Relaxed structures: C2/m TaSb2(20-1) on Pm-3n Nb3Ge(100)

4 cells of TaSb2(20-1) on 4 of Nb3Ge(100), with [010] along [011]; the film is strained by +0.4% and −1.1% in the plane and +0.4% along its normal. The learned potential PET-MAD placed the film on the substrate, for up to three pairs of terminations. DFT then relaxed up to 6 Å on each side of the interface, with the rest of the substrate held and the rest of the film rigid, and the same atoms of each slab alone.

The interface (20 Ge, 60 Nb, 48 Sb and 24 Ta atoms), relaxed in r2SCAN+rVV10:
152
Lattice="5.1336 5.1336 0 -10.2672 10.2672 0 0 0 40.32" pbc="T T F"
Ge -2.564 2.573 7.083
Ge 2.569 2.573 7.083
Nb -3.899 5.131 7.096
Nb -1.23 5.136 7.098
Nb 1.235 5.131 7.096
Nb 3.904 5.136 7.098
Ge -7.698 7.706 7.083
Ge -2.564 7.707 7.083
Nb -9.032 10.265 7.096
Nb -6.364 10.27 7.098
Nb -3.899 10.265 7.096
Nb -1.23 10.27 7.098
Nb 0.003 2.568 8.076
Nb -5.131 7.701 8.076
Nb 0.003 7.701 8.076
Nb -5.131 12.835 8.076
Nb -2.566 3.854 9.515
Nb 2.568 3.854 9.515
Nb -2.566 6.415 9.513
Nb 2.567 6.415 9.513
Nb -7.7 8.987 9.515
Nb -2.566 8.987 9.515
Nb -7.7 11.548 9.513
Nb -2.566 11.548 9.513
Ge 0 5.132 9.58
Ge 5.134 5.132 9.58
Ge -5.133 10.265 9.58
Ge 0 10.265 9.58
Nb -0.001 2.565 10.765
Nb -5.134 7.699 10.765
Nb -0.001 7.699 10.765
Nb -5.134 12.832 10.765
Ge -2.567 2.567 12.07
Ge 2.567 2.567 12.07
Nb -3.85 5.134 12.07
Nb -1.283 5.134 12.07
Nb 1.283 5.134 12.07
Nb 3.85 5.134 12.07
Ge -7.7 7.7 12.07
Ge -2.567 7.7 12.07
Nb -8.984 10.267 12.07
Nb -6.417 10.267 12.07
Nb -3.85 10.267 12.07
Nb -1.283 10.267 12.07
Nb -5.138 7.706 13.322
Nb 0.015 7.693 13.347
Nb 0.007 2.557 13.374
Nb -5.151 12.847 13.377
Nb -2.595 3.836 14.628
Nb 2.529 3.864 14.63
Nb -2.537 6.387 14.6
Nb -7.736 9.016 14.591
Nb -2.574 8.993 14.6
Ge -5.134 10.289 14.621
Ge -0.012 10.259 14.62
Nb -2.546 11.541 14.599
Nb -7.69 11.559 14.635
Ge 0.003 5.12 14.67
Ge 5.121 5.127 14.67
Nb 2.59 6.404 14.667
Nb -5.109 7.718 15.941
Nb -0.025 2.549 16.015
Nb -0.036 7.669 15.978
Nb -5.073 12.844 16.066
Ge -2.589 7.658 17.049
Ge -7.601 7.769 16.998
Ge 2.562 2.595 17.055
Nb -3.904 5.086 17.127
Ge 2.518 7.719 17.1
Nb -3.823 10.183 17.106
Nb -1.285 5.115 17.156
Nb -8.953 10.31 17.166
Nb -6.364 10.332 17.212
Nb -1.288 10.345 17.187
Nb 3.887 5.166 17.325
Nb 1.25 5.086 17.37
Nb -5.173 7.667 18.502
Nb 0.009 2.548 18.639
Nb -0.208 7.886 18.574
Nb -4.534 12.634 18.665
Sb -4.997 10.217 19.912
Sb -4.76 5.125 19.966
Sb -8.447 11.185 19.961
Sb -6.212 14.189 20.043
Sb -1.409 4.315 20.086
Sb 1.549 6.448 20.057
Sb -2.391 7.554 20.122
Sb -7.55 7.831 20.333
Ta -0.95 1.388 21.015
Ta 1.415 3.764 20.951
Ta -2.311 10.242 21.055
Ta -4.894 7.694 21.249
Ta -0.295 8.273 22.047
Ta -6.685 12.126 22.033
Ta -9.286 9.482 22.129
Ta -2.881 5.67 22.193
Sb -0.067 5.486 22.647
Sb -2.649 2.915 22.69
Sb -3.957 11.841 22.717
Sb -6.512 9.403 22.764
Sb 0.886 1.945 23.119
Sb 3.393 4.546 23.096
Sb -5.606 5.781 23.18
Sb -2.967 8.406 23.189
Sb -2.974 5.798 25.097
Sb -0.407 8.365 25.097
Sb -9.391 9.648 25.097
Sb -6.824 12.215 25.097
Sb -2.07 2.307 25.422
Sb 0.497 4.873 25.422
Sb -5.92 8.724 25.422
Sb -3.354 11.29 25.422
Ta 0.695 2.115 26.061
Ta 3.262 4.681 26.061
Ta -5.722 5.965 26.061
Ta -3.155 8.531 26.061
Ta -3.666 3.926 27.215
Ta -1.099 6.493 27.215
Ta -7.516 10.343 27.215
Ta -4.949 12.91 27.215
Sb -0.905 3.73 27.857
Sb 1.662 6.297 27.857
Sb -7.322 7.581 27.857
Sb -4.755 10.147 27.857
Sb 0 0.242 28.179
Sb 2.567 2.809 28.179
Sb -3.85 6.659 28.179
Sb -1.283 9.226 28.179
Sb -3.806 4.055 30.116
Sb -1.239 6.622 30.116
Sb -7.656 10.472 30.116
Sb -5.089 13.039 30.116
Sb -0.317 3.133 30.549
Sb 2.25 5.7 30.549
Sb -6.734 6.983 30.549
Sb -4.167 9.55 30.549
Ta -0.12 0.369 31.097
Ta 2.446 2.936 31.097
Ta -3.971 6.786 31.097
Ta -1.404 9.353 31.097
Ta -1.961 4.778 32.158
Ta 0.606 7.344 32.158
Ta -8.377 8.628 32.158
Ta -5.811 11.195 32.158
Sb -1.75 2 33.039
Sb 0.817 4.567 33.039
Sb -5.601 8.417 33.039
Sb -3.034 10.984 33.039
Sb -4.63 4.875 33.285
Sb -2.063 7.441 33.285
Sb -8.48 11.291 33.285
Sb -5.913 13.858 33.285

The strained slab of C2/m TaSb2(20-1) alone (48 Sb and 24 Ta atoms), relaxed in r2SCAN+rVV10:
72
Lattice="5.1336 5.1336 0 -10.2672 10.2672 0 0 0 26.88" pbc="T T F"
Sb -4.754 5.005 6.82
Sb -2.187 7.572 6.82
Sb -8.604 11.422 6.82
Sb -6.037 13.989 6.82
Sb -1.216 4.033 6.958
Sb 1.351 6.6 6.958
Sb -7.633 7.883 6.958
Sb -5.066 10.45 6.958
Ta -1.004 1.254 7.877
Ta 1.563 3.821 7.877
Ta -4.854 7.672 7.877
Ta -2.287 10.238 7.877
Ta -2.888 5.706 8.946
Ta -0.321 8.272 8.946
Ta -9.305 9.556 8.946
Ta -6.738 12.123 8.946
Sb -2.662 2.913 9.453
Sb -0.095 5.48 9.453
Sb -6.513 9.33 9.453
Sb -3.946 11.897 9.453
Sb 0.819 1.998 9.948
Sb 3.386 4.565 9.948
Sb -5.598 5.848 9.948
Sb -3.031 8.415 9.948
Sb -2.984 5.811 11.902
Sb -0.417 8.377 11.902
Sb -9.401 9.661 11.902
Sb -6.834 12.228 11.902
Sb -2.08 2.319 12.227
Sb 0.487 4.886 12.227
Sb -5.93 8.736 12.227
Sb -3.364 11.303 12.227
Ta 0.685 2.127 12.865
Ta 3.252 4.694 12.865
Ta -5.732 5.977 12.865
Ta -3.165 8.544 12.865
Ta -3.676 3.939 14.02
Ta -1.109 6.505 14.02
Ta -7.526 10.356 14.02
Ta -4.96 12.922 14.02
Sb -0.915 3.743 14.661
Sb 1.652 6.31 14.661
Sb -7.332 7.593 14.661
Sb -4.765 10.16 14.661
Sb -0.01 0.254 14.984
Sb 2.557 2.821 14.984
Sb -3.86 6.671 14.984
Sb -1.293 9.238 14.984
Sb -3.816 4.068 16.921
Sb -1.249 6.635 16.921
Sb -7.666 10.485 16.921
Sb -5.099 13.052 16.921
Sb -0.327 3.145 17.353
Sb 2.24 5.712 17.353
Sb -6.744 6.996 17.353
Sb -4.177 9.562 17.353
Ta -0.131 0.381 17.902
Ta 2.436 2.948 17.902
Ta -3.981 6.798 17.902
Ta -1.414 9.365 17.902
Ta -1.971 4.79 18.963
Ta 0.596 7.357 18.963
Ta -8.388 8.64 18.963
Ta -5.821 11.207 18.963
Sb -1.76 2.013 19.843
Sb 0.806 4.579 19.843
Sb -5.611 8.43 19.843
Sb -3.044 10.996 19.843
Sb -4.64 4.887 20.09
Sb -2.073 7.454 20.09
Sb -8.49 11.304 20.09
Sb -5.923 13.871 20.09

The interface (20 Ge, 60 Nb, 48 Sb and 24 Ta atoms), relaxed in r2SCAN+rVV10:
152
Lattice="5.1336 5.1336 0 -10.2672 10.2672 0 0 0 40.32" pbc="T T F"
Nb -0.009 2.557 6.8
Nb -5.142 7.691 6.8
Nb -0.009 7.691 6.8
Nb -5.142 12.824 6.8
Ge -0.005 5.129 8.013
Ge 5.128 5.129 8.013
Ge -5.139 10.262 8.013
Ge -0.005 10.262 8.013
Nb -2.568 3.801 8.059
Nb 2.565 3.801 8.059
Nb -2.57 6.461 8.07
Nb 2.564 6.461 8.07
Nb -7.702 8.935 8.059
Nb -2.568 8.935 8.059
Nb -7.703 11.595 8.07
Nb -2.57 11.595 8.07
Nb 0.004 2.564 9.196
Nb -5.129 7.698 9.196
Nb 0.004 7.698 9.196
Nb -5.129 12.831 9.196
Nb -3.842 5.132 10.545
Nb -1.29 5.132 10.548
Nb 1.292 5.132 10.545
Nb 3.844 5.132 10.548
Nb -8.975 10.265 10.545
Nb -6.423 10.265 10.548
Nb -3.842 10.265 10.545
Nb -1.289 10.265 10.548
Ge -2.564 2.565 10.634
Ge -7.697 7.698 10.634
Ge -2.564 7.698 10.634
Ge -7.697 12.832 10.634
Nb 0.003 2.566 11.834
Nb -5.13 7.699 11.834
Nb 0.003 7.699 11.834
Nb -5.13 12.833 11.834
Ge 0 0 13.134
Nb -2.567 3.85 13.134
Nb 2.567 3.85 13.134
Ge -5.134 5.134 13.134
Ge 0 5.134 13.134
Nb -2.567 6.417 13.134
Nb 2.567 6.417 13.134
Nb -7.7 8.984 13.134
Nb -2.567 8.984 13.134
Ge -5.134 10.267 13.134
Nb -7.7 11.551 13.134
Nb -2.567 11.551 13.134
Nb 0.038 2.567 14.443
Nb -0.029 7.695 14.428
Nb -5.144 7.702 14.474
Nb -5.105 12.835 14.466
Ge 2.547 7.713 15.531
Nb -3.873 5.101 15.644
Nb 1.328 5.088 15.609
Nb -1.295 5.179 15.649
Nb 3.89 5.171 15.667
Ge -2.595 7.7 15.716
Nb -8.957 10.242 15.698
Nb -3.84 10.227 15.69
Nb -6.423 10.306 15.664
Nb -1.306 10.293 15.687
Ge -7.641 12.851 15.696
Ge -7.69 7.706 15.754
Nb 0.097 2.622 17.142
Nb -0.01 7.704 17.111
Nb -5.137 7.665 17.206
Nb -5.116 12.867 17.218
Ge 0.077 5.193 17.946
Nb -2.456 3.794 17.983
Nb 2.613 6.472 17.958
Ge -5.162 10.27 18.01
Ge 0.067 0.092 18.106
Ge -0.049 10.224 18.102
Nb -2.64 6.311 18.235
Nb -7.724 11.653 18.209
Nb -2.649 11.461 18.289
Nb 2.6 3.94 18.396
Nb -2.458 8.849 18.354
Nb -7.632 8.974 18.371
Sb 0.286 3.368 20.322
Sb -0.759 7.174 20.341
Sb -6.053 7.406 20.362
Sb -4.609 13.367 20.357
Sb -3.26 4.545 20.535
Sb 2.84 5.986 20.656
Sb -3.607 10.015 20.681
Sb -7.041 10.746 20.662
Ta 0.456 0.705 21.366
Ta 2.967 3.219 21.37
Ta -3.405 7.26 21.371
Ta -0.864 9.817 21.383
Ta -1.36 5.196 22.506
Ta 1.172 7.705 22.485
Ta -7.846 8.96 22.577
Ta -5.188 11.56 22.568
Sb -1.164 2.398 23.074
Sb 1.366 4.889 23.054
Sb -5.067 8.771 23.136
Sb -2.408 11.391 23.1
Sb -4.103 5.331 23.496
Sb -1.536 7.921 23.478
Sb -7.981 11.714 23.523
Sb -5.437 14.289 23.481
Sb -1.504 5.278 25.477
Sb 1.063 7.845 25.477
Sb -7.921 9.128 25.477
Sb -5.354 11.695 25.477
Sb -0.6 1.786 25.802
Sb 1.966 4.353 25.802
Sb -4.45 8.203 25.802
Sb -1.884 10.77 25.802
Ta -4.252 5.444 26.44
Ta -1.685 8.011 26.44
Ta -8.102 11.861 26.44
Ta -5.535 14.428 26.44
Ta -2.196 3.406 27.595
Ta 0.371 5.973 27.595
Ta -6.046 9.823 27.595
Ta -3.48 12.39 27.595
Sb 0.565 3.21 28.236
Sb 3.131 5.777 28.236
Sb -5.852 7.06 28.236
Sb -3.286 9.627 28.236
Sb -2.38 6.138 28.559
Sb 0.187 8.705 28.559
Sb -8.797 9.989 28.559
Sb -6.23 12.556 28.559
Sb -2.336 3.535 30.495
Sb 0.231 6.102 30.495
Sb -6.186 9.952 30.495
Sb -3.62 12.519 30.495
Sb 1.153 2.613 30.928
Sb 3.719 5.179 30.928
Sb -5.264 6.463 30.928
Sb -2.698 9.03 30.928
Ta -2.501 6.266 31.477
Ta 0.066 8.832 31.477
Ta -8.918 10.116 31.477
Ta -6.351 12.683 31.477
Ta -0.491 4.257 32.538
Ta 2.076 6.824 32.538
Ta -6.908 8.107 32.538
Ta -4.341 10.674 32.538
Sb -0.281 1.48 33.418
Sb 2.286 4.046 33.418
Sb -4.131 7.897 33.418
Sb -1.564 10.463 33.418
Sb -3.16 4.354 33.665
Sb -0.593 6.921 33.665
Sb -7.01 10.771 33.665
Sb -4.443 13.338 33.665
